Relaxed point defects in CaZnSe2Ba4O12 (R-3m)

Each is one defect in a periodic cell, named by the atoms that it adds and removes. Nearby atoms may have rearranged, and its site needn't be the most stable one. Unless it was free, the lattice is the bulk crystal's, which may come from another functional.

One O vacancy (Ba12Ca3O35Se6Zn3, charge +2), loosely relaxed in r2SCAN:
59
Lattice="-8.5731 -4.9497 0 -8.5731 4.9497 0 -2.8577 -1.6499 -9.3662" pbc="T T T"
Ca -11.427 -6.594 -9.358
Ba -11.478 -3.276 -8.186
Ba -5.658 -3.267 -8.163
Ba -8.58 1.581 -8.151
O -15.824 -0.757 -8.145
O -14.289 -3.473 -8.02
O -12.708 -0.743 -8.019
O -10.158 -0.748 -8.029
O -6.982 -0.735 -8.021
O -4.43 -0.725 -8.024
O -11.433 1.463 -8.02
O -9.877 -5.599 -7.922
O -8.666 -3.487 -7.915
Se -16.984 -0.087 -7.123
Se -11.426 -0.013 -6.991
Se -5.701 0.007 -6.989
O -12.906 -4.166 -5.912
O -7.373 -4.202 -5.948
O -11.409 -1.56 -5.916
O -5.704 -1.509 -5.921
O -17.2 -1.4 -5.948
O -12.764 0.745 -5.91
O -10.109 0.762 -5.913
O -7.019 0.776 -5.907
Ba -14.26 -1.673 -5.785
Ba -8.555 -1.596 -5.802
Ba -11.468 3.251 -5.79
Zn -14.248 1.663 -4.655
Zn -8.573 1.598 -4.618
Zn -11.608 -3.203 -4.519
Ba -11.424 0.006 -3.565
Ba -5.717 -0.004 -3.554
O -9.896 -2.47 -3.516
O -7.245 -2.434 -3.484
O -2.828 -0.108 -3.49
Ba -17.131 -0.011 -3.521
O -10.097 2.545 -3.463
O -13.021 -2.39 -3.416
O -8.573 -0.164 -3.448
O -14.306 -0.121 -3.449
O -12.734 2.545 -3.449
O -7.059 2.545 -3.444
Se -8.559 -1.679 -2.402
Se -14.313 -1.641 -2.359
Se -11.415 3.3 -2.387
O -8.562 -3.143 -1.367
O -9.841 -0.962 -1.375
O -7.295 -0.943 -1.354
O -4.114 -0.903 -1.353
Ba -5.703 -3.292 -1.314
O -15.575 -0.895 -1.328
O -13.036 -0.909 -1.334
O -1.574 -0.908 -1.348
O -11.416 1.839 -1.347
O -5.736 1.839 -1.323
Ba -11.427 -3.312 -1.218
Ba -8.563 1.646 -1.233
Ca -11.381 -0.029 -0.069
Ca -5.714 -0.01 -0.015

One Ba vacancy (Ba11Ca3O36Se6Zn3, charge -2), loosely relaxed in r2SCAN:
59
Lattice="-8.5731 -4.9497 0 -8.5731 4.9497 0 -2.8577 -1.6499 -9.3662" pbc="T T T"
Ca -14.285 -1.647 -9.362
Ca -8.567 -1.647 -9.362
Ca -2.851 -1.646 -9.257
Ba -11.423 -3.279 -8.165
Ba -8.552 1.641 -8.165
O -14.255 -3.48 -8.076
O -8.58 -3.477 -8.085
Ba -5.728 -3.303 -8.137
O -15.874 -0.75 -8.076
O -6.971 -0.761 -8.083
O -12.717 -0.712 -8.083
O -10.14 -0.71 -8.069
O -9.834 -5.678 -8
O -4.448 -0.737 -8.012
O -11.437 1.462 -8.021
Se -11.432 -0.016 -7.051
Se -8.547 -4.932 -7.047
Se -5.73 0.008 -7.05
O -7.3 -4.214 -6.027
O -11.433 -1.447 -6.024
O -12.756 0.687 -5.952
O -6.971 0.727 -6.028
O -13.035 -4.158 -5.942
O -9.808 -4.134 -5.944
O -17.068 -1.469 -5.937
O -5.783 -1.485 -5.944
O -10.126 0.697 -5.942
Ba -14.286 -1.651 -5.71
Ba -8.568 -1.644 -5.713
Zn -11.417 -4.607 -5.157
Zn -9.734 2.336 -5.169
Zn -4.584 -2.646 -5.141
Ba -8.415 -4.855 -3.526
Ba -11.43 -0.184 -3.548
Ba -5.871 0.095 -3.55
O -2.847 -0.155 -3.364
O -12.722 2.553 -3.355
O -10.136 2.55 -3.362
O -13.029 -2.419 -3.334
O -9.831 -2.423 -3.329
O -7.272 -2.362 -3.328
O -14.254 -0.17 -3.33
O -8.607 -0.178 -3.334
O -7.014 2.599 -3.327
Se -8.568 -1.652 -2.323
Se -14.286 -1.647 -2.322
Se -2.85 -1.645 -2.327
Ba -11.422 -3.286 -1.283
Ba -5.74 -3.314 -1.28
O -4.121 -0.913 -1.322
Ba -8.551 1.652 -1.282
O -11.428 1.84 -1.317
O -10.148 4.038 -1.313
O -8.554 -3.129 -1.225
O -15.558 -0.89 -1.228
O -12.998 -0.93 -1.24
O -9.855 -0.929 -1.244
O -7.305 -0.892 -1.239
O -5.734 1.829 -1.241

One Zn vacancy (Ba12Ca3O36Se6Zn2, charge -2), relaxed in r2SCAN:
59
Lattice="-8.5731 -4.9497 0 -8.5731 4.9497 0 -2.8577 -1.6499 -9.3662" pbc="T T T"
O -8.617 -3.501 -8.076
Ba -11.432 -3.3 -8.135
O -15.913 -0.762 -8.076
O -12.671 -0.767 -8.06
O -7 -0.69 -8.06
O -4.437 -0.696 -8.06
O -11.395 1.455 -8.06
Ba -8.574 1.649 -8.135
O -9.882 -5.705 -8.042
O -14.285 -3.442 -8.035
Ba -5.716 -3.299 -8.017
O -10.124 -0.75 -8.035
Se -8.608 -4.97 -7.014
Se -11.398 -0.019 -6.999
Se -5.716 0.039 -6.999
O -7.364 -4.251 -5.999
O -5.718 -1.395 -5.984
O -12.641 0.695 -5.984
O -9.939 -4.21 -5.941
O -12.965 -4.136 -5.934
O -17.188 -1.552 -5.941
O -11.383 -1.553 -5.932
O -10.066 0.741 -5.933
O -7.036 0.819 -5.933
Ba -8.521 -1.681 -5.781
Ba -2.913 -1.682 -5.774
Ba -14.29 -1.589 -5.78
Zn -11.431 -3.301 -4.683
Zn -8.574 1.65 -4.683
Ba -8.52 -4.919 -3.593
Ba -5.716 -0.061 -3.587
Ba -11.484 0.031 -3.587
O -12.97 -2.469 -3.434
O -9.94 -2.391 -3.434
O -7.365 -2.346 -3.384
O -4.069 -2.349 -3.368
O -14.287 -0.255 -3.383
O -8.622 -0.097 -3.435
O -2.817 -0.098 -3.426
O -7.041 2.487 -3.433
O -10.068 2.56 -3.426
Se -14.29 -1.689 -2.368
Se -8.607 -1.631 -2.368
Se -2.824 -1.63 -2.353
Ba -5.717 -3.3 -1.35
O -8.61 -3.105 -1.307
O -15.568 -0.954 -1.307
O -13.005 -0.96 -1.307
O -9.881 -0.9 -1.332
O -7.334 -0.883 -1.307
O -4.092 -0.888 -1.291
O -1.551 -0.895 -1.325
O -5.721 1.793 -1.332
O -11.389 1.85 -1.291
Ba -11.431 -3.3 -1.232
Ba -8.573 1.649 -1.232
Ca -11.443 0.02 0
Ca -5.704 -0.021 0
Ca -0.001 0 0

One Se vacancy (Ba12Ca3O36Se5Zn3, charge -6), loosely relaxed in r2SCAN:
59
Lattice="-8.5731 -4.9497 0 -8.5731 4.9497 0 -2.8577 -1.6499 -9.3662" pbc="T T T"
Ca -11.339 -6.546 -9.3
Ca -14.286 -1.761 -9.35
Ca -8.668 -1.591 -9.35
Ba -14.276 1.656 -8.572
Ba -11.422 -3.331 -8.145
Ba -8.597 1.674 -8.145
O -9.781 -5.646 -8.03
O -14.358 -3.491 -8.009
O -8.515 -3.443 -8.023
O -12.702 -0.815 -8.017
O -10.201 -0.79 -8.009
O -15.814 -0.704 -8.023
O -7.056 -0.694 -8.017
O -4.465 -0.712 -8.035
O -11.421 1.439 -8.034
Se -8.517 -4.917 -7
Se -11.454 -0.017 -7.006
Se -5.741 -0.012 -7.006
O -13.08 -4.174 -5.966
O -9.779 -4.163 -5.966
O -17.07 -1.437 -5.966
O -5.787 -1.443 -5.963
O -12.716 0.659 -5.962
O -10.155 0.659 -5.966
O -7.182 -4.146 -5.915
O -11.434 -1.64 -5.907
O -7.137 0.817 -5.906
Ba -8.57 -1.653 -5.762
Ba -14.29 -1.646 -5.761
Ba -2.854 -1.647 -5.582
Zn -5.835 -3.369 -4.762
Zn -11.434 -3.124 -4.672
Zn -8.423 1.559 -4.672
O -4.496 -2.596 -3.768
O -2.863 0.238 -3.752
O -9.8 2.35 -3.752
Ba -5.523 -0.107 -3.459
Ba -11.428 0.219 -3.459
Ba -8.768 -5.062 -3.448
O -13.004 -2.371 -3.385
O -9.861 -2.374 -3.398
O -7.3 -2.404 -3.404
O -14.305 -0.17 -3.402
O -8.553 -0.174 -3.384
O -6.99 2.55 -3.397
Se -8.569 -1.66 -2.337
Se -14.296 -1.642 -2.337
Ba -11.427 -3.585 -1.355
Ba -5.468 -3.158 -1.371
Ba -8.819 1.796 -1.354
O -8.544 -3.117 -1.294
O -9.839 -0.966 -1.279
O -15.544 -0.891 -1.292
O -13.029 -0.938 -1.281
O -7.324 -0.917 -1.281
O -5.758 1.86 -1.281
O -4.36 -0.77 -1.192
O -1.339 -0.773 -1.173
O -11.421 1.558 -1.192

One Se vacancy (Ba12Ca3O36Se5Zn3, charge -5, atomic moments summing to 0.9 μB), loosely relaxed in r2SCAN:
59
Lattice="-8.5731 -4.9497 0 -8.5731 4.9497 0 -2.8577 -1.6499 -9.3662" pbc="T T T"
Ca -8.655 -1.612 -9.351
Ca -14.29 -1.722 -9.349
Ca -19.922 -1.613 -9.3
Ba -5.701 -3.26 -8.405
Ba -11.428 -3.331 -8.143
O -4.468 -0.702 -8.05
Ba -8.594 1.673 -8.142
O -9.786 -5.649 -8.045
O -14.353 -3.468 -8.028
O -8.521 -3.443 -8.02
O -12.701 -0.806 -8.035
O -10.194 -0.79 -8.022
O -15.813 -0.697 -8.03
O -7.049 -0.684 -8.032
O -11.414 1.439 -8.039
Se -8.525 -4.92 -7.005
Se -11.448 -0.019 -7.014
Se -5.742 0.004 -7.014
O -13.08 -4.17 -5.975
O -9.786 -4.171 -5.97
O -17.074 -1.439 -5.973
O -5.783 -1.443 -5.98
O -12.718 0.664 -5.974
O -10.155 0.658 -5.97
O -7.183 -4.146 -5.915
O -11.437 -1.628 -5.913
O -7.126 0.815 -5.915
Ba -8.571 -1.653 -5.765
Ba -14.291 -1.644 -5.764
Ba -2.853 -1.648 -5.579
Zn -5.843 -3.37 -4.747
Zn -11.435 -3.125 -4.675
Zn -8.416 1.557 -4.67
O -2.866 0.239 -3.744
O -13.077 2.342 -3.746
O -9.79 2.336 -3.732
Ba -17.343 -0.121 -3.466
Ba -5.518 -0.12 -3.476
Ba -11.429 0.213 -3.505
O -12.984 -2.353 -3.389
O -9.88 -2.357 -3.4
O -7.32 -2.421 -3.396
O -14.319 -0.17 -3.402
O -8.538 -0.174 -3.39
O -6.969 2.531 -3.394
Se -8.586 -1.653 -2.348
Se -14.278 -1.64 -2.348
Ba -11.432 -3.577 -1.356
Ba -5.557 -3.182 -1.359
O -8.594 -3.12 -1.295
O -15.542 -0.916 -1.289
O -13.018 -0.899 -1.288
O -9.854 -0.92 -1.291
O -7.329 -0.935 -1.278
Ba -8.727 1.766 -1.348
O -5.709 1.851 -1.287
O -4.328 -0.863 -1.166
O -11.421 1.691 -1.183
O -9.944 4.091 -1.148

One interstitial O atom (Ba12Ca3O37Se6Zn3, charge -2), loosely relaxed in r2SCAN:
61
Lattice="-8.5731 -4.9497 0 -8.5731 4.9497 0 -2.8577 -1.6499 -9.3662" pbc="T T T"
Ca -14.322 -1.687 -9.338
Ca -8.609 -1.672 -9.309
Ca -11.47 3.276 -9.34
O -9.932 -5.688 -8.158
Ba -8.618 1.593 -8.166
O -14.367 -3.485 -8.056
Ba -11.477 -3.315 -8.146
O -15.949 -0.79 -8.08
O -4.483 -0.712 -8.062
Ba -14.239 1.663 -8.132
O -8.534 -3.533 -7.976
O -12.725 -0.795 -8.024
O -10.2 -0.799 -8.03
O -7.04 -0.729 -8.012
O -11.449 1.423 -8.047
Se -17.291 -0.124 -7.083
Se -11.453 -0.033 -6.992
Se -5.74 0.016 -7.003
O -17.32 -1.617 -6.076
O -9.918 -4.271 -6.006
O -13.039 -4.129 -5.992
O -10.162 0.684 -5.964
O -6.825 -3.423 -5.889
O -11.434 -1.614 -5.894
O -5.709 -1.36 -5.92
O -12.716 0.667 -5.941
O -7.111 0.825 -5.903
Ba -14.257 -1.716 -5.79
Ba -8.615 -1.598 -5.755
O -16.006 0.234 -5.761
Ba -2.908 -1.668 -5.646
Zn -11.45 -3.221 -4.711
Zn -8.51 1.62 -4.718
Zn -14.251 1.615 -4.436
O -2.905 0.215 -3.604
O -9.842 2.331 -3.598
Ba -8.745 -5.022 -3.494
Ba -11.403 0.047 -3.542
Ba -5.666 -0.012 -3.543
O -12.939 2.412 -3.466
O -13.009 -2.353 -3.397
O -9.89 -2.367 -3.394
O -7.318 -2.437 -3.35
O -8.536 -0.177 -3.369
O -14.35 -0.15 -3.396
O -7.004 2.533 -3.414
Se -14.316 -1.65 -2.366
Se -8.582 -1.67 -2.34
Se -11.459 3.281 -2.189
Ba -11.464 -3.286 -1.289
O -8.636 -3.14 -1.282
O -7.311 -0.953 -1.25
O -15.606 -0.946 -1.306
O -13.056 -0.907 -1.296
O -9.862 -0.913 -1.287
Ba -8.574 1.615 -1.289
O -5.729 1.811 -1.306
O -4.173 -0.92 -1.21
O -1.588 -0.914 -1.195
Ba -14.336 1.62 -1.225
O -11.447 1.794 -1.216

One interstitial Ba atom (Ba13Ca3O36Se6Zn3, charge +2), loosely relaxed in r2SCAN:
61
Lattice="-8.5731 -4.9497 0 -8.5731 4.9497 0 -2.8577 -1.6499 -9.3662" pbc="T T T"
Ca -14.22 -1.589 -9.323
Ba -5.749 -3.143 -8.647
O -10.353 -0.846 -8.325
Ba -8.54 1.642 -8.26
Ba -11.463 -3.316 -8.17
O -14.286 -3.442 -8.147
O -7.02 -0.696 -8.126
O -4.484 -0.725 -8.129
O -9.933 -5.712 -8.031
O -11.395 1.479 -8.049
O -8.578 -3.508 -7.946
O -15.899 -0.771 -7.921
O -12.89 -0.5 -7.758
Se -11.262 -0.042 -7.053
Se -5.747 0.077 -7.097
Se -17.285 -0.102 -6.902
O -9.676 0.485 -6.311
O -12.972 -4.115 -6.032
O -17.337 -1.656 -5.956
O -11.299 -1.624 -6.047
O -5.759 -1.277 -6.014
O -7.03 0.859 -6.032
O -10.041 -4.261 -5.94
Ba -2.881 -1.541 -5.885
Ba -14.338 -1.833 -5.802
Ba -8.568 -1.743 -5.849
O -16.182 0.514 -5.771
O -11.912 0.753 -5.684
Ba -14.077 1.385 -5.662
Zn -8.729 1.517 -4.902
Zn -11.45 -3.243 -4.794
O -7.352 -2.38 -3.568
O -4.174 -2.401 -3.56
Ba -5.747 0.094 -3.626
O -12.957 -2.386 -3.462
O -2.901 -0.158 -3.491
Ba -17.243 -0.069 -3.514
O -14.243 -0.126 -3.488
O -10.183 2.516 -3.509
O -9.883 -2.406 -3.405
Ba -11.329 -0.109 -3.437
O -8.573 -0.126 -3.446
O -6.985 2.604 -3.419
Zn -5.796 -3.217 -3.129
Se -2.884 -1.654 -2.484
Se -14.27 -1.641 -2.366
Se -8.569 -1.649 -2.368
O -4.203 -0.951 -1.452
O -8.498 -3.138 -1.375
O -7.217 -0.977 -1.425
O -12.989 -0.864 -1.356
O -1.612 -0.924 -1.416
O -15.521 -0.843 -1.357
O -11.495 1.826 -1.405
Ba -11.434 -3.259 -1.291
O -9.777 -0.906 -1.27
Ba -8.547 1.668 -1.338
O -5.694 1.855 -1.344
Ba -14.284 1.596 -0.648
Ca -5.749 0.016 -0.05
Ca -8.596 4.92 -0.041

One interstitial Ca atom (Ba12Ca4O36Se6Zn3, charge +2), loosely relaxed in r2SCAN:
61
Lattice="-8.5731 -4.9497 0 -8.5731 4.9497 0 -2.8577 -1.6499 -9.3662" pbc="T T T"
Ca -11.426 3.301 -9.315
Ba -14.373 1.598 -8.621
Ba -11.38 -3.305 -8.183
Ba -8.551 1.693 -8.181
O -14.144 -3.512 -8.125
O -8.46 -3.428 -8.138
O -18.309 -0.673 -8.078
O -15.77 -0.667 -8.139
O -12.63 -0.745 -8.102
O -6.958 -0.67 -8.101
O -10.111 -0.599 -8.125
O -4.446 -0.938 -7.789
O -11.605 1.565 -7.79
Se -16.982 0.092 -7.091
Se -11.371 -0.073 -6.995
Se -5.748 0.085 -6.994
O -15.469 0.966 -6.156
Ca -4.654 -2.687 -6.063
O -11.23 -1.689 -6.074
O -7.075 1.017 -6.075
O -9.578 -4.077 -5.967
O -16.892 -1.309 -5.966
O -12.943 -4.147 -5.921
Ba -14.235 -1.686 -5.856
Ba -8.573 -1.587 -5.856
O -10.062 0.758 -5.921
O -6.031 -1.162 -5.795
O -12.593 0.306 -5.797
Ba -10.884 3.612 -5.8
Zn -11.519 -3.15 -4.682
Zn -8.486 1.497 -4.681
Zn -15.011 1.23 -4.363
O -12.616 2.613 -3.719
O -9.841 -2.416 -3.455
O -2.791 -0.063 -3.508
Ba -11.375 -0.012 -3.546
Ba -5.698 0.052 -3.547
O -10.02 2.559 -3.51
O -7.011 2.582 -3.455
O -12.962 -2.395 -3.418
O -7.232 -2.34 -3.406
Ba -17.271 -0.074 -3.414
O -14.212 -0.146 -3.405
O -8.553 -0.132 -3.419
Se -11.429 3.298 -2.532
Se -14.295 -1.663 -2.356
Se -8.586 -1.652 -2.357
O -4.159 -0.939 -1.508
O -11.463 1.813 -1.508
O -10.168 4.026 -1.394
Ba -11.431 -3.286 -1.259
O -8.571 -3.149 -1.341
O -15.583 -0.901 -1.34
O -13.03 -0.926 -1.318
O -9.847 -0.94 -1.339
O -7.314 -0.926 -1.318
Ba -8.559 1.638 -1.259
O -5.737 1.84 -1.338
Ba -14.286 1.649 -1.243
Ca -5.706 0.045 -0.05
Ca -11.385 -0.019 -0.049

One interstitial Zn atom (Ba12Ca3O36Se6Zn4, charge +2), loosely relaxed in r2SCAN:
61
Lattice="-8.5731 -4.9497 0 -8.5731 4.9497 0 -2.8577 -1.6499 -9.3662" pbc="T T T"
Ba -11.422 -3.353 -8.162
Ba -14.285 1.617 -8.222
Ba -8.58 1.588 -8.159
O -8.585 -3.559 -8.052
O -14.286 -3.547 -8.077
O -6.984 -0.799 -8.062
O -4.445 -0.793 -8.061
O -11.415 1.389 -8.067
O -18.413 -0.822 -8.041
O -15.854 -0.788 -7.999
O -12.725 -0.791 -8.004
O -10.164 -0.825 -8.05
Se -17.169 -0.078 -7.016
Se -11.406 -0.077 -7.031
Se -5.714 -0.074 -7.049
O -5.709 -1.63 -6.041
O -10.102 0.693 -5.959
O -12.659 0.778 -5.954
O -12.983 -4.303 -5.937
O -9.895 -4.256 -5.948
O -7.337 -4.179 -5.943
Ba -14.29 -2.034 -5.944
O -17.115 -1.571 -5.912
O -11.458 -1.569 -5.916
O -7.01 0.639 -5.936
Ba -8.613 -1.687 -5.843
Ba -11.391 3.264 -5.849
Zn -14.281 0.51 -5.117
Zn -11.333 -3.324 -4.693
Zn -8.672 1.615 -4.688
Zn -5.726 -2.229 -4.283
Ba -11.393 -0.024 -3.551
O -12.993 -2.352 -3.459
O -8.545 -0.14 -3.476
O -2.891 -0.139 -3.48
Ba -17.186 -0.026 -3.544
Ba -5.714 0.318 -3.45
O -12.67 2.47 -3.451
O -7.02 2.591 -3.457
O -7.346 -2.487 -3.438
O -9.902 -2.4 -3.432
O -14.295 -0.084 -3.357
O -10.111 2.546 -3.444
Se -8.598 -1.631 -2.36
Se -2.838 -1.633 -2.376
Se -14.288 -1.639 -2.346
O -7.279 -0.917 -1.388
O -4.152 -0.922 -1.393
O -1.593 -0.888 -1.352
O -8.59 -3.098 -1.326
O -15.557 -0.918 -1.333
O -13.018 -0.913 -1.333
O -9.84 -0.882 -1.342
O -11.421 1.849 -1.341
O -5.717 1.836 -1.317
Ba -11.424 -3.299 -1.232
Ba -14.293 1.623 -1.173
Ba -8.581 1.645 -1.23
Ca -5.714 -0.052 -0.004
Ca -11.433 -0.008 -0.022
Ca -8.573 4.919 -0.014

One interstitial Se atom (Ba12Ca3O36Se7Zn3, charge +4), loosely relaxed in r2SCAN:
61
Lattice="-8.5731 -4.9497 0 -8.5731 4.9497 0 -2.8577 -1.6499 -9.3662" pbc="T T T"
Ba -5.719 -3.255 -8.954
O -14.315 -3.441 -8.169
Ba -11.442 -3.304 -8.18
O -10.145 -0.778 -8.158
Ba -8.587 1.632 -8.181
O -18.45 -0.757 -8.115
O -8.486 -3.486 -7.979
O -6.971 -0.813 -7.971
O -4.519 -0.807 -8.013
O -15.831 -0.665 -7.98
O -11.534 1.436 -7.992
O -12.765 -0.687 -7.949
Se -5.741 0.146 -7.151
Se -17.247 -0.069 -7.083
Se -11.321 -0.101 -7.126
Se -14.284 1.572 -6.238
O -13.065 -4.269 -6.014
O -9.802 -4.211 -5.978
O -17.117 -1.467 -5.988
O -11.443 -1.52 -5.987
O -10.208 0.703 -5.999
O -7.019 0.714 -5.999
Ba -2.826 -1.632 -5.895
Ba -14.29 -1.718 -5.753
Ba -8.601 -1.635 -5.76
O -15.639 0.823 -5.555
O -5.752 -1.858 -5.508
O -12.978 0.803 -5.506
Zn -11.401 -3.234 -4.556
Zn -8.539 1.652 -4.559
Zn -5.696 -3.266 -3.757
O -2.819 -0.097 -3.625
Ba -5.726 0.061 -3.571
O -12.608 2.607 -3.617
O -10.069 2.571 -3.613
Ba -8.572 -4.948 -3.549
Ba -11.378 -0.034 -3.548
O -12.96 -2.412 -3.435
O -9.894 -2.393 -3.424
O -7.34 -2.362 -3.381
O -14.293 -0.205 -3.368
O -8.572 -0.105 -3.434
O -7.026 2.534 -3.427
Se -2.812 -1.615 -2.608
Se -14.283 -1.657 -2.317
Se -8.58 -1.633 -2.318
O -4.151 -0.874 -1.584
O -1.532 -0.87 -1.567
O -11.404 1.817 -1.561
Ba -11.429 -3.253 -1.31
O -8.59 -3.105 -1.288
O -15.562 -0.936 -1.283
O -13.018 -0.916 -1.289
O -9.845 -0.892 -1.314
O -7.304 -0.913 -1.295
Ba -8.538 1.638 -1.302
O -5.7 1.821 -1.32
Ba -14.34 1.617 -0.985
Ca -5.683 -0.014 -0.07
Ca -0.044 -0.026 -0.057
Ca -11.422 0.056 -0.063

O in place of one Ba atom (Ba11Ca3O37Se6Zn3, charge -2), loosely relaxed in r2SCAN:
60
Lattice="-8.5731 -4.9497 0 -8.5731 4.9497 0 -2.8577 -1.6499 -9.3662" pbc="T T T"
Ca -14.238 -1.636 -9.343
Ca -11.399 3.295 -9.264
O -10.096 -0.812 -8.157
O -14.207 -3.485 -8.057
Ba -11.407 -3.315 -8.144
Ba -5.675 -3.256 -8.077
O -12.677 -0.711 -8.091
O -6.989 -0.716 -8.061
O -11.31 1.401 -8.125
Ba -8.49 1.65 -8.132
O -9.83 -5.633 -8.04
O -8.501 -3.478 -8.018
O -15.861 -0.803 -7.985
O -4.452 -0.768 -8.026
Se -11.305 -0.08 -7.149
Se -17.138 -0.008 -6.994
Se -5.72 -0.032 -7.005
O -11.388 -1.461 -6.061
O -12.715 0.694 -6.11
O -10.047 0.655 -6.055
O -6.924 0.776 -5.999
O -12.979 -4.202 -5.945
O -9.832 -4.12 -5.948
O -17.285 -1.499 -5.916
O -5.818 -1.5 -5.922
O -15.857 0.661 -5.923
Ba -14.277 -1.691 -5.735
Ba -8.55 -1.644 -5.738
Zn -10.29 2.438 -5.36
O -12.308 1.824 -5.276
Zn -11.406 -4.772 -5.149
Zn -5.568 -2.988 -4.451
Ba -11.355 -0.13 -3.566
Ba -5.782 0.157 -3.564
Ba -17.043 0.028 -3.519
O -7.163 -2.456 -3.407
O -12.985 -2.322 -3.358
O -8.491 -0.216 -3.359
O -14.176 -0.01 -3.416
O -10.239 2.56 -3.426
O -6.945 2.702 -3.35
O -9.745 -2.41 -3.328
O -2.804 -0.079 -3.303
O -4.29 -2.15 -3.133
Se -8.503 -1.652 -2.322
Se -14.228 -1.57 -2.335
Se -2.851 -1.612 -2.277
Ba -8.522 1.668 -1.352
Ba -11.373 -3.245 -1.257
O -8.488 -3.12 -1.252
O -12.939 -0.858 -1.28
O -9.765 -0.893 -1.253
O -7.196 -0.936 -1.299
O -15.479 -0.804 -1.271
O -11.398 1.851 -1.278
O -5.687 1.893 -1.267
O -10.031 4.007 -1.342
O -3.941 -0.793 -1.132
Ba -14.251 1.657 -1.143
Ca -5.642 0.004 -0.018

O in place of one Ba atom (Ba11Ca3O37Se6Zn3, charge -4), loosely relaxed in r2SCAN:
60
Lattice="-8.5731 -4.9497 0 -8.5731 4.9497 0 -2.8577 -1.6499 -9.3662" pbc="T T T"
Ca -8.617 -1.712 -9.363
Ca -14.295 -1.633 -9.36
Ca -11.354 3.233 -9.245
O -18.242 -0.676 -8.224
O -11.365 1.276 -8.193
O -14.394 -3.426 -8.093
Ba -8.616 1.681 -8.126
O -8.5 -3.462 -8.047
O -10.142 -0.877 -7.992
O -4.464 -0.913 -8.034
O -12.713 -0.808 -8.013
O -15.791 -0.733 -8.026
O -7.101 -0.731 -8.029
Ba -14.317 1.616 -8.014
Ba -11.514 -3.44 -7.937
O -3.395 -1.23 -7.052
Se -17.12 -0.008 -7.014
Se -11.395 -0.045 -7.014
Se -5.962 0.083 -6.894
O -9.848 -4.17 -5.985
O -17.146 -1.523 -5.993
O -15.894 0.691 -5.952
O -10.103 0.709 -5.974
O -12.677 0.781 -5.997
O -11.45 -1.46 -5.902
O -5.93 -1.681 -5.761
O -7.315 0.883 -5.795
Ba -8.56 -1.728 -5.726
Ba -14.268 -1.6 -5.724
O -12.886 -3.864 -5.616
Zn -4.101 -2.225 -5.482
Zn -8.829 1.791 -4.83
Zn -11.324 -3.515 -4.658
Ba -17.077 -0.016 -3.585
Ba -11.481 -0.033 -3.583
Ba -5.747 -0.004 -3.596
O -12.59 2.603 -3.52
O -9.998 -2.486 -3.411
O -8.659 -0.222 -3.36
O -9.994 2.514 -3.368
O -7.012 2.498 -3.37
O -12.992 -2.428 -3.269
O -7.392 -2.433 -3.307
O -14.282 -0.22 -3.338
O -2.74 -0.134 -3.33
Se -11.356 3.306 -2.384
Se -14.302 -1.673 -2.315
Se -8.636 -1.703 -2.312
O -4.138 -0.947 -1.367
O -11.448 1.801 -1.388
O -9.934 -0.98 -1.303
O -15.598 -0.944 -1.287
Ba -14.291 1.644 -1.326
Ba -11.463 -3.32 -1.186
O -8.681 -3.175 -1.243
O -7.381 -0.959 -1.238
O -13.059 -0.92 -1.217
Ba -8.573 1.589 -1.23
O -5.763 1.803 -1.232
O -10.14 3.975 -1.242

O in place of one Ba atom (Ba11Ca3O37Se6Zn3, charge -1, atomic moments summing to 0.9 μB), loosely relaxed in r2SCAN:
60
Lattice="-8.5731 -4.9497 0 -8.5731 4.9497 0 -2.8577 -1.6499 -9.3662" pbc="T T T"
Ca -14.236 -1.638 -9.342
Ca -11.387 3.301 -9.269
Ba -11.394 -3.31 -8.155
O -14.229 -3.482 -8.057
Ba -5.673 -3.262 -8.106
O -10.064 -0.778 -8.13
O -12.661 -0.707 -8.087
O -6.953 -0.743 -8.065
O -11.351 1.412 -8.098
Ba -8.481 1.654 -8.14
O -9.801 -5.64 -8.019
O -8.499 -3.468 -8.011
O -15.832 -0.773 -7.979
O -4.437 -0.742 -8.042
Se -11.295 -0.07 -7.158
Se -17.108 0.01 -6.986
Se -5.692 -0.013 -7.037
O -12.978 -4.159 -5.973
O -11.41 -1.415 -6.04
O -12.724 0.677 -5.991
O -10.085 0.698 -6.026
O -6.916 0.71 -5.99
O -9.796 -4.105 -5.932
O -17.2 -1.477 -5.905
O -5.752 -1.49 -5.909
O -15.817 0.709 -5.91
Ba -14.299 -1.72 -5.714
Ba -8.556 -1.625 -5.72
O -12.529 1.978 -5.531
Zn -10.198 2.478 -5.352
Zn -11.399 -4.708 -5.158
Zn -5.682 -3.141 -4.39
Ba -5.767 0.12 -3.551
Ba -11.344 -0.129 -3.537
Ba -17.053 0.026 -3.496
O -7.183 -2.429 -3.387
O -12.977 -2.318 -3.354
O -14.19 -0.011 -3.426
O -10.212 2.543 -3.44
O -9.759 -2.411 -3.328
O -8.503 -0.206 -3.344
O -2.849 -0.115 -3.326
O -6.943 2.683 -3.345
O -4.236 -2.286 -3.189
Se -14.23 -1.598 -2.328
Se -8.525 -1.645 -2.314
Se -2.849 -1.646 -2.302
Ba -8.515 1.669 -1.355
O -10.057 4.015 -1.352
Ba -11.374 -3.267 -1.277
O -12.953 -0.856 -1.283
O -7.22 -0.929 -1.28
O -15.476 -0.822 -1.264
O -11.367 1.833 -1.288
O -5.672 1.887 -1.255
O -8.489 -3.115 -1.245
O -9.781 -0.904 -1.24
O -3.999 -0.857 -1.195
Ba -14.255 1.655 -1.127
Ca -5.635 0.004 -0.018
